Relaxed surfaces of CrSeI (Pmmn)

Miller indices refer to the conventional cell with roughly a = 3.8 Å, b = 5.0 Å, c = 8.8 Å. A slab's termination, or an adsorbate's site, needn't be the most stable one. Unless it was free, the lattice is the bulk crystal's, which may come from another functional.

A (001) slab (4 Cr, 4 I and 4 Se atoms, net moment 12 μB), relaxed in r2SCAN+rVV10:
12
Lattice="3.7755 0 0 0 4.9968 0 0 0 29.0133" pbc="T T F"
I 2.832 1.249 7.123
Cr 0.944 1.249 9.076
Se 0.944 3.748 9.515
Se 2.832 1.249 10.764
Cr 2.832 3.748 11.201
I 0.944 3.748 13.15
I 2.832 1.249 15.863
Cr 0.944 1.249 17.812
Se 0.944 3.748 18.249
Se 2.832 1.249 19.498
Cr 2.832 3.748 19.937
I 0.944 3.748 21.89
